Relaxed structures from a DFT study of Ru(C6H6)(chd) adsorbed on Ru(0001) precovered with 2.5 CN per nm²

They can include metastable forms and reference structures, such as a clean host or a free molecule. Learned potentials proposed many of the starting structures, and made any amorphous part.

A slab (C16H14N4Ru101), relaxed in rev-vdW-DF2 with the first 50 atoms held:
135
Lattice="13.5531 0 0 -6.7765 11.7373 0 0 0 27.5" pbc="T T F"
Ru 0 1.565 6
Ru 2.711 1.565 6
Ru 5.421 1.565 6
Ru 8.132 1.565 6
Ru 10.842 1.565 6
Ru -1.355 3.912 6
Ru 1.355 3.912 6
Ru 4.066 3.912 6
Ru 6.777 3.912 6
Ru 9.487 3.912 6
Ru -2.711 6.26 6
Ru 0 6.26 6
Ru 2.711 6.26 6
Ru 5.421 6.26 6
Ru 8.132 6.26 6
Ru -4.066 8.607 6
Ru -1.355 8.607 6
Ru 1.355 8.607 6
Ru 4.066 8.607 6
Ru 6.776 8.607 6
Ru -5.421 10.955 6
Ru -2.711 10.955 6
Ru 0 10.955 6
Ru 2.711 10.955 6
Ru 5.421 10.955 6
Ru 1.355 0.782 8.138
Ru 4.066 0.782 8.138
Ru 6.777 0.782 8.138
Ru 9.487 0.782 8.138
Ru 12.198 0.782 8.138
Ru 0 3.13 8.138
Ru 2.711 3.13 8.138
Ru 5.421 3.13 8.138
Ru 8.132 3.13 8.138
Ru 10.843 3.13 8.138
Ru -1.355 5.477 8.138
Ru 1.355 5.477 8.138
Ru 4.066 5.477 8.138
Ru 6.777 5.477 8.138
Ru 9.487 5.477 8.138
Ru -2.711 7.825 8.138
Ru 0 7.825 8.138
Ru 2.711 7.825 8.138
Ru 5.421 7.825 8.138
Ru 8.132 7.825 8.138
Ru -4.066 10.172 8.138
Ru -1.355 10.172 8.138
Ru 1.355 10.172 8.138
Ru 4.066 10.172 8.138
Ru 6.777 10.172 8.138
Ru -2.706 6.268 10.244
Ru 0 1.571 10.252
Ru 2.711 1.563 10.294
Ru 5.424 1.558 10.273
Ru 8.128 1.566 10.266
Ru 10.846 1.567 10.292
Ru -1.358 3.927 10.263
Ru 1.363 3.917 10.256
Ru 4.071 3.902 10.258
Ru 6.78 3.908 10.278
Ru 9.479 3.907 10.272
Ru 0.001 6.26 10.278
Ru 2.713 6.268 10.276
Ru 5.416 6.252 10.275
Ru 8.138 6.262 10.276
Ru -4.067 8.609 10.28
Ru -1.349 8.61 10.257
Ru 1.35 8.611 10.28
Ru 4.074 8.609 10.269
Ru 6.775 8.608 10.281
Ru -5.425 10.951 10.288
Ru -2.712 10.951 10.279
Ru 0 10.956 10.281
Ru 2.709 10.962 10.252
Ru 5.426 10.955 10.286
Ru 4.081 0.734 12.336
Ru 6.747 0.794 12.336
Ru 8.131 3.111 12.333
Ru 10.81 3.121 12.325
Ru 6.813 5.447 12.315
Ru 9.49 5.422 12.35
Ru 1.321 5.501 12.325
Ru 0.027 7.831 12.33
Ru 2.682 7.805 12.321
Ru -4.018 10.201 12.326
Ru -1.354 10.171 12.334
Ru 4.029 10.164 12.323
Ru 1.354 0.767 12.373
Ru 9.48 0.841 12.399
Ru 12.229 0.782 12.365
Ru 2.714 3.145 12.357
Ru 5.476 3.09 12.4
Ru 0.006 3.188 12.352
Ru -1.331 5.458 12.368
Ru 4.017 5.48 12.353
Ru 5.406 7.796 12.381
Ru 8.129 7.8 12.374
Ru -2.688 7.87 12.375
Ru 1.328 10.143 12.374
Ru 6.785 10.129 12.402
C 0.011 1.92 13.828
C 4.3 3.78 13.812
C -2.686 6.499 13.786
C 2.685 11.207 13.804
N 3.35 4.415 14.291
N -2.801 5.365 14.274
N 2.733 10.065 14.28
N -0.004 0.809 14.352
C 6.152 7.066 14.607
C 7.615 7.146 14.58
C 5.34 8.273 14.602
C 7.466 9.673 14.63
C 8.251 8.45 14.726
C 6.015 9.576 14.652
H 5.678 6.109 14.833
H 8.187 6.253 14.839
H 4.287 8.226 14.882
H -4.233 8.509 14.931
H 5.436 10.463 14.905
H -5.629 10.62 14.912
Ru 6.786 8.335 16.358
H 6.798 5.884 17.777
H 5.772 10.546 17.784
C 6.577 6.937 17.988
C 6.012 9.498 17.993
H 4.462 6.63 18.156
H 8.733 7.439 18.241
C 7.701 7.796 18.213
H 3.964 8.889 18.165
C 7.395 9.19 18.219
H -5.37 9.945 18.257
C 5.249 7.197 18.675
C 4.918 8.702 18.681
H 5.287 6.795 19.704
H 4.787 9.077 19.713

A slab (C16H14N4Ru101), relaxed in rev-vdW-DF2 with the first 50 atoms held:
135
Lattice="13.5531 0 0 -6.7765 11.7373 0 0 0 27.5" pbc="T T F"
Ru 0 1.565 6
Ru 2.711 1.565 6
Ru 5.421 1.565 6
Ru 8.132 1.565 6
Ru 10.842 1.565 6
Ru -1.355 3.912 6
Ru 1.355 3.912 6
Ru 4.066 3.912 6
Ru 6.777 3.912 6
Ru 9.487 3.912 6
Ru -2.711 6.26 6
Ru 0 6.26 6
Ru 2.711 6.26 6
Ru 5.421 6.26 6
Ru 8.132 6.26 6
Ru -4.066 8.607 6
Ru -1.355 8.607 6
Ru 1.355 8.607 6
Ru 4.066 8.607 6
Ru 6.776 8.607 6
Ru -5.421 10.955 6
Ru -2.711 10.955 6
Ru 0 10.955 6
Ru 2.711 10.955 6
Ru 5.421 10.955 6
Ru 1.355 0.782 8.138
Ru 4.066 0.782 8.138
Ru 6.777 0.782 8.138
Ru 9.487 0.782 8.138
Ru 12.198 0.782 8.138
Ru 0 3.13 8.138
Ru 2.711 3.13 8.138
Ru 5.421 3.13 8.138
Ru 8.132 3.13 8.138
Ru 10.843 3.13 8.138
Ru -1.355 5.477 8.138
Ru 1.355 5.477 8.138
Ru 4.066 5.477 8.138
Ru 6.777 5.477 8.138
Ru 9.487 5.477 8.138
Ru -2.711 7.825 8.138
Ru 0 7.825 8.138
Ru 2.711 7.825 8.138
Ru 5.421 7.825 8.138
Ru 8.132 7.825 8.138
Ru -4.066 10.172 8.138
Ru -1.355 10.172 8.138
Ru 1.355 10.172 8.138
Ru 4.066 10.172 8.138
Ru 6.777 10.172 8.138
Ru -2.709 6.269 10.244
Ru -0.001 1.572 10.252
Ru 2.711 1.564 10.294
Ru 5.424 1.559 10.274
Ru 8.127 1.567 10.266
Ru 10.844 1.568 10.291
Ru -1.357 3.926 10.263
Ru 1.363 3.917 10.256
Ru 4.071 3.903 10.258
Ru 6.779 3.91 10.277
Ru 9.479 3.908 10.273
Ru 0.001 6.26 10.278
Ru 2.712 6.267 10.277
Ru 5.416 6.253 10.281
Ru 8.136 6.26 10.275
Ru -4.068 8.61 10.279
Ru -1.351 8.611 10.258
Ru 1.35 8.611 10.279
Ru 4.071 8.61 10.268
Ru 6.779 8.608 10.281
Ru -5.425 10.951 10.285
Ru -2.712 10.952 10.279
Ru 0 10.956 10.281
Ru 2.707 10.964 10.252
Ru 5.427 10.956 10.286
Ru 4.081 0.735 12.336
Ru 6.746 0.794 12.336
Ru 8.13 3.113 12.334
Ru 10.81 3.122 12.325
Ru 6.812 5.449 12.319
Ru 1.32 5.502 12.326
Ru 0.025 7.831 12.329
Ru 2.681 7.806 12.321
Ru -4.016 10.2 12.322
Ru -1.353 10.172 12.335
Ru 4.029 10.165 12.323
Ru 1.353 0.766 12.373
Ru 9.478 0.842 12.4
Ru 12.226 0.783 12.364
Ru 2.714 3.146 12.358
Ru 5.477 3.092 12.399
Ru 0.007 3.186 12.354
Ru 9.491 5.422 12.351
Ru -1.331 5.458 12.368
Ru 4.021 5.481 12.353
Ru 5.394 7.804 12.36
Ru 8.124 7.806 12.399
Ru -2.689 7.871 12.374
Ru 1.327 10.143 12.373
Ru 6.784 10.131 12.397
C 0.006 1.913 13.828
C 4.299 3.78 13.811
C -2.683 6.502 13.787
C 2.684 11.204 13.802
N 3.35 4.414 14.293
N -2.793 5.367 14.274
N 2.736 10.061 14.279
N -0.026 0.802 14.352
C 7.635 7.11 14.587
C 5.336 8.163 14.611
C 8.229 8.444 14.637
C 5.954 9.496 14.629
C 7.395 9.648 14.619
C 6.19 6.989 14.749
H 5.737 6.01 14.922
H 8.259 6.255 14.851
H 4.284 8.091 14.894
H -4.269 8.543 14.887
H 5.335 10.358 14.875
H -5.724 10.604 14.907
Ru 6.775 8.307 16.366
H 4.544 9.35 17.739
H -4.363 8.232 17.848
C 8.137 8.474 18.029
C 5.581 9.089 17.973
H 6.25 11.119 18.12
H 5.089 6.929 18.203
C 7.249 7.365 18.224
C 5.861 7.702 18.198
H 7.58 6.325 18.256
H -5.059 10.578 18.253
C 7.881 9.797 18.727
C 6.387 10.172 18.665
H 5.977 10.341 19.678
H -5.324 9.727 19.774

A slab (C16H14N4Ru101), relaxed in rev-vdW-DF2 with the first 50 atoms held:
135
Lattice="13.5531 0 0 -6.7765 11.7373 0 0 0 27.5" pbc="T T F"
Ru 0 1.565 6
Ru 2.711 1.565 6
Ru 5.421 1.565 6
Ru 8.132 1.565 6
Ru 10.842 1.565 6
Ru -1.355 3.912 6
Ru 1.355 3.912 6
Ru 4.066 3.912 6
Ru 6.777 3.912 6
Ru 9.487 3.912 6
Ru -2.711 6.26 6
Ru 0 6.26 6
Ru 2.711 6.26 6
Ru 5.421 6.26 6
Ru 8.132 6.26 6
Ru -4.066 8.607 6
Ru -1.355 8.607 6
Ru 1.355 8.607 6
Ru 4.066 8.607 6
Ru 6.776 8.607 6
Ru -5.421 10.955 6
Ru -2.711 10.955 6
Ru 0 10.955 6
Ru 2.711 10.955 6
Ru 5.421 10.955 6
Ru 1.355 0.782 8.138
Ru 4.066 0.782 8.138
Ru 6.777 0.782 8.138
Ru 9.487 0.782 8.138
Ru 12.198 0.782 8.138
Ru 0 3.13 8.138
Ru 2.711 3.13 8.138
Ru 5.421 3.13 8.138
Ru 8.132 3.13 8.138
Ru 10.843 3.13 8.138
Ru -1.355 5.477 8.138
Ru 1.355 5.477 8.138
Ru 4.066 5.477 8.138
Ru 6.777 5.477 8.138
Ru 9.487 5.477 8.138
Ru -2.711 7.825 8.138
Ru 0 7.825 8.138
Ru 2.711 7.825 8.138
Ru 5.421 7.825 8.138
Ru 8.132 7.825 8.138
Ru -4.066 10.172 8.138
Ru -1.355 10.172 8.138
Ru 1.355 10.172 8.138
Ru 4.066 10.172 8.138
Ru 6.777 10.172 8.138
Ru 0.004 1.559 10.277
Ru 2.716 1.558 10.252
Ru 5.425 1.562 10.271
Ru 8.135 1.563 10.273
Ru 10.842 1.567 10.278
Ru -1.35 3.913 10.286
Ru 1.365 3.925 10.28
Ru 4.067 3.885 10.258
Ru 6.769 3.929 10.257
Ru 9.492 3.916 10.28
Ru -2.707 6.271 10.253
Ru 0.001 6.265 10.283
Ru 2.706 6.258 10.282
Ru 5.418 6.263 10.281
Ru 8.134 6.274 10.274
Ru -4.066 8.61 10.275
Ru -1.356 8.606 10.272
Ru 1.355 8.61 10.28
Ru 4.067 8.62 10.274
Ru 6.775 8.609 10.283
Ru -5.421 10.957 10.271
Ru -2.705 10.954 10.259
Ru 0.001 10.959 10.274
Ru 2.71 10.954 10.263
Ru 5.423 10.956 10.258
Ru 6.759 0.746 12.323
Ru 8.109 3.121 12.328
Ru 10.835 3.125 12.325
Ru 0.028 3.16 12.312
Ru 1.313 5.485 12.343
Ru 0.032 7.843 12.334
Ru 8.101 7.863 12.337
Ru -4.067 10.144 12.33
Ru -1.343 10.177 12.334
Ru 1.31 10.163 12.324
Ru 6.824 10.171 12.319
Ru 4.117 0.742 12.389
Ru 1.354 0.784 12.35
Ru 9.457 0.789 12.384
Ru 12.231 0.812 12.396
Ru 2.695 3.147 12.37
Ru 5.443 3.119 12.357
Ru 4.028 5.448 12.354
Ru -1.328 5.451 12.386
Ru 6.8 5.529 12.39
Ru 9.501 5.475 12.355
Ru 2.707 7.848 12.375
Ru -2.707 7.891 12.397
Ru 5.418 7.853 12.37
Ru 4.076 10.21 12.356
C 2.929 1.427 13.799
C 6.805 4.188 13.826
C -2.696 6.521 13.803
C 4.029 6.699 13.857
N 1.906 1.941 14.278
N 6.825 3.043 14.288
N -2.72 5.375 14.277
N 4.066 7.792 14.4
C 12.225 0.032 14.545
C 4.295 10.86 14.546
C 9.551 1.182 14.607
C 12.054 1.495 14.558
C 2.965 11.466 14.555
C 10.72 2.024 14.843
H -0.633 2.097 14.845
H 2.108 10.825 14.784
H 6.431 11.363 14.801
H 8.571 1.569 14.893
H 4.414 9.824 14.882
H 10.59 3.095 15.043
Ru 10.906 0.547 16.346
H 13.335 0.334 17.78
H 1.784 11.648 17.788
C 9.631 0.022 17.989
C 12.262 0.254 17.986
C 10.121 1.359 18.148
C 11.545 1.484 18.147
H 9.475 2.24 18.122
H 12.026 2.465 18.121
H 3.2 9.658 18.249
H 5.503 9.86 18.227
C 3.509 10.603 18.723
C 5.047 10.735 18.714
H 5.447 10.754 19.745
H 3.122 10.567 19.758

A slab (C16H14N4Ru101), relaxed in rev-vdW-DF2 with the first 50 atoms held:
135
Lattice="13.5531 0 0 -6.7765 11.7373 0 0 0 27.5" pbc="T T F"
Ru 0 1.565 6
Ru 2.711 1.565 6
Ru 5.421 1.565 6
Ru 8.132 1.565 6
Ru 10.842 1.565 6
Ru -1.355 3.912 6
Ru 1.355 3.912 6
Ru 4.066 3.912 6
Ru 6.777 3.912 6
Ru 9.487 3.912 6
Ru -2.711 6.26 6
Ru 0 6.26 6
Ru 2.711 6.26 6
Ru 5.421 6.26 6
Ru 8.132 6.26 6
Ru -4.066 8.607 6
Ru -1.355 8.607 6
Ru 1.355 8.607 6
Ru 4.066 8.607 6
Ru 6.776 8.607 6
Ru -5.421 10.955 6
Ru -2.711 10.955 6
Ru 0 10.955 6
Ru 2.711 10.955 6
Ru 5.421 10.955 6
Ru 1.355 0.782 8.138
Ru 4.066 0.782 8.138
Ru 6.777 0.782 8.138
Ru 9.487 0.782 8.138
Ru 12.198 0.782 8.138
Ru 0 3.13 8.138
Ru 2.711 3.13 8.138
Ru 5.421 3.13 8.138
Ru 8.132 3.13 8.138
Ru 10.843 3.13 8.138
Ru -1.355 5.477 8.138
Ru 1.355 5.477 8.138
Ru 4.066 5.477 8.138
Ru 6.777 5.477 8.138
Ru 9.487 5.477 8.138
Ru -2.711 7.825 8.138
Ru 0 7.825 8.138
Ru 2.711 7.825 8.138
Ru 5.421 7.825 8.138
Ru 8.132 7.825 8.138
Ru -4.066 10.172 8.138
Ru -1.355 10.172 8.138
Ru 1.355 10.172 8.138
Ru 4.066 10.172 8.138
Ru 6.777 10.172 8.138
Ru 8.148 1.578 10.248
Ru -2.709 6.263 10.246
Ru -0.002 1.558 10.265
Ru 2.698 1.567 10.277
Ru 5.423 1.57 10.286
Ru 10.844 1.571 10.28
Ru -1.352 3.917 10.277
Ru 1.353 3.913 10.261
Ru 4.058 3.906 10.261
Ru 6.776 3.898 10.281
Ru 9.484 3.916 10.276
Ru 0.002 6.259 10.279
Ru 2.711 6.257 10.279
Ru 5.41 6.26 10.277
Ru 8.13 6.259 10.284
Ru -4.069 8.606 10.279
Ru -1.349 8.598 10.264
Ru 1.349 8.606 10.28
Ru 4.073 8.603 10.267
Ru 6.77 8.61 10.274
Ru -5.426 10.95 10.275
Ru -2.712 10.946 10.268
Ru 0.01 10.956 10.289
Ru 2.703 10.964 10.258
Ru 5.422 10.957 10.279
Ru 1.322 0.802 12.323
Ru 12.231 0.822 12.328
Ru 0.009 3.106 12.331
Ru 8.133 3.12 12.33
Ru 10.845 3.102 12.335
Ru 6.804 5.438 12.308
Ru 1.315 5.492 12.333
Ru 0.036 7.818 12.33
Ru 2.695 7.775 12.323
Ru -4.063 10.18 12.319
Ru 4.035 10.17 12.317
Ru 4.033 0.721 12.351
Ru 6.773 0.818 12.376
Ru 9.484 0.841 12.397
Ru 2.648 3.098 12.392
Ru 5.453 3.159 12.385
Ru -1.31 5.431 12.38
Ru 9.474 5.418 12.368
Ru 4.059 5.492 12.374
Ru -2.695 7.84 12.365
Ru 5.426 7.828 12.388
Ru 8.133 7.815 12.358
Ru 1.363 10.12 12.372
Ru -1.387 10.153 12.355
Ru 6.776 10.188 12.425
C 5.642 0.139 13.847
C 3.829 3.789 13.798
C -2.665 6.474 13.774
C 2.702 11.211 13.808
N 4.809 4.38 14.281
N -2.756 5.329 14.251
N 2.711 10.073 14.294
N -2.104 11.282 14.318
C 6.45 7.327 14.604
C 7.889 7.612 14.614
C 5.476 8.405 14.597
C 5.972 9.791 14.619
C 7.402 10.092 14.628
H 6.114 6.308 14.814
C 8.334 8.987 14.817
H 8.561 6.802 14.902
H 4.442 8.221 14.893
H 5.268 10.581 14.88
H -5.829 11.091 14.927
H -4.156 9.191 14.985
Ru 6.898 8.667 16.379
H 7.274 6.236 17.767
H 5.626 10.727 17.845
C 6.916 7.247 17.99
C 6.009 9.718 18.032
H 4.862 6.664 18.173
H -4.566 8.041 18.21
C 7.915 8.252 18.206
H 4.064 8.837 18.226
C 7.424 9.592 18.228
H -5.446 10.444 18.253
C 5.573 7.323 18.693
C 5.044 8.772 18.723
H 5.674 6.917 19.716
H 4.883 9.113 19.762

A slab (C16H14N4Ru101), relaxed in rev-vdW-DF2 with the first 50 atoms held:
135
Lattice="13.5531 0 0 -6.7765 11.7373 0 0 0 27.5" pbc="T T F"
Ru 0 1.565 6
Ru 2.711 1.565 6
Ru 5.421 1.565 6
Ru 8.132 1.565 6
Ru 10.842 1.565 6
Ru -1.355 3.912 6
Ru 1.355 3.912 6
Ru 4.066 3.912 6
Ru 6.777 3.912 6
Ru 9.487 3.912 6
Ru -2.711 6.26 6
Ru 0 6.26 6
Ru 2.711 6.26 6
Ru 5.421 6.26 6
Ru 8.132 6.26 6
Ru -4.066 8.607 6
Ru -1.355 8.607 6
Ru 1.355 8.607 6
Ru 4.066 8.607 6
Ru 6.776 8.607 6
Ru -5.421 10.955 6
Ru -2.711 10.955 6
Ru 0 10.955 6
Ru 2.711 10.955 6
Ru 5.421 10.955 6
Ru 1.355 0.782 8.138
Ru 4.066 0.782 8.138
Ru 6.777 0.782 8.138
Ru 9.487 0.782 8.138
Ru 12.198 0.782 8.138
Ru 0 3.13 8.138
Ru 2.711 3.13 8.138
Ru 5.421 3.13 8.138
Ru 8.132 3.13 8.138
Ru 10.843 3.13 8.138
Ru -1.355 5.477 8.138
Ru 1.355 5.477 8.138
Ru 4.066 5.477 8.138
Ru 6.777 5.477 8.138
Ru 9.487 5.477 8.138
Ru -2.711 7.825 8.138
Ru 0 7.825 8.138
Ru 2.711 7.825 8.138
Ru 5.421 7.825 8.138
Ru 8.132 7.825 8.138
Ru -4.066 10.172 8.138
Ru -1.355 10.172 8.138
Ru 1.355 10.172 8.138
Ru 4.066 10.172 8.138
Ru 6.777 10.172 8.138
Ru 0 1.569 10.253
Ru 2.711 1.562 10.277
Ru 5.427 1.566 10.282
Ru 8.133 1.566 10.271
Ru 10.844 1.567 10.299
Ru -1.355 3.924 10.273
Ru 1.358 3.919 10.265
Ru 4.067 3.916 10.255
Ru 6.78 3.907 10.284
Ru 9.478 3.914 10.28
Ru -2.711 6.266 10.254
Ru 0 6.259 10.27
Ru 2.707 6.266 10.275
Ru 5.414 6.254 10.273
Ru 8.144 6.265 10.289
Ru -4.064 8.607 10.278
Ru -1.353 8.608 10.262
Ru 1.355 8.613 10.281
Ru 4.07 8.604 10.272
Ru 6.776 8.596 10.263
Ru -5.412 10.957 10.271
Ru -2.705 10.956 10.28
Ru 0.004 10.954 10.285
Ru 2.71 10.96 10.252
Ru 5.418 10.963 10.276
Ru 4.079 0.741 12.337
Ru 6.758 0.781 12.334
Ru 8.126 3.101 12.338
Ru 10.809 3.124 12.333
Ru 1.307 5.5 12.328
Ru 6.806 5.464 12.322
Ru 0.032 7.826 12.33
Ru 2.693 7.786 12.332
Ru 5.425 7.793 12.348
Ru 4.051 10.144 12.34
Ru 6.78 10.115 12.322
Ru -4.013 10.187 12.323
Ru -1.349 10.168 12.337
Ru 1.364 0.731 12.37
Ru 9.482 0.835 12.409
Ru 12.223 0.767 12.368
Ru 2.724 3.103 12.351
Ru 5.446 3.089 12.378
Ru 0.021 3.169 12.374
Ru -1.322 5.448 12.376
Ru 9.471 5.431 12.381
Ru 4.045 5.511 12.381
Ru 8.13 7.844 12.356
Ru -2.697 7.875 12.392
Ru 1.328 10.141 12.383
C 0.033 1.844 13.81
C 4.064 4.143 13.796
C -2.696 6.494 13.785
C 2.712 11.178 13.794
H 6.447 9.892 14.191
N 0.078 0.715 14.314
N 4.058 2.991 14.26
N -2.711 5.342 14.252
H 6.55 5.737 14.29
C 6.904 8.835 14.346
N 2.816 10.043 14.288
H 4.881 7.961 14.67
C 5.962 7.808 14.842
H -4.642 9.612 14.931
C 8.18 8.808 15.072
C 6.434 6.418 15.196
H 8.52 5.806 15.407
H 5.635 5.908 15.756
C 7.772 6.418 15.945
C 8.281 7.829 16.109
H 4.952 11.707 16.066
Ru 6.582 9.168 16.458
H 3.656 9.687 16.745
H -4.401 7.938 16.765
C 5.355 11.033 16.823
H 0.494 0.323 16.937
H 7.652 5.958 16.938
C 4.622 9.886 17.212
C 6.674 11.227 17.31
C 5.165 8.964 18.163
C 7.229 10.3 18.236
H 4.601 8.075 18.447
H -5.298 10.426 18.582
C 6.464 9.179 18.676
H 6.909 8.45 19.354
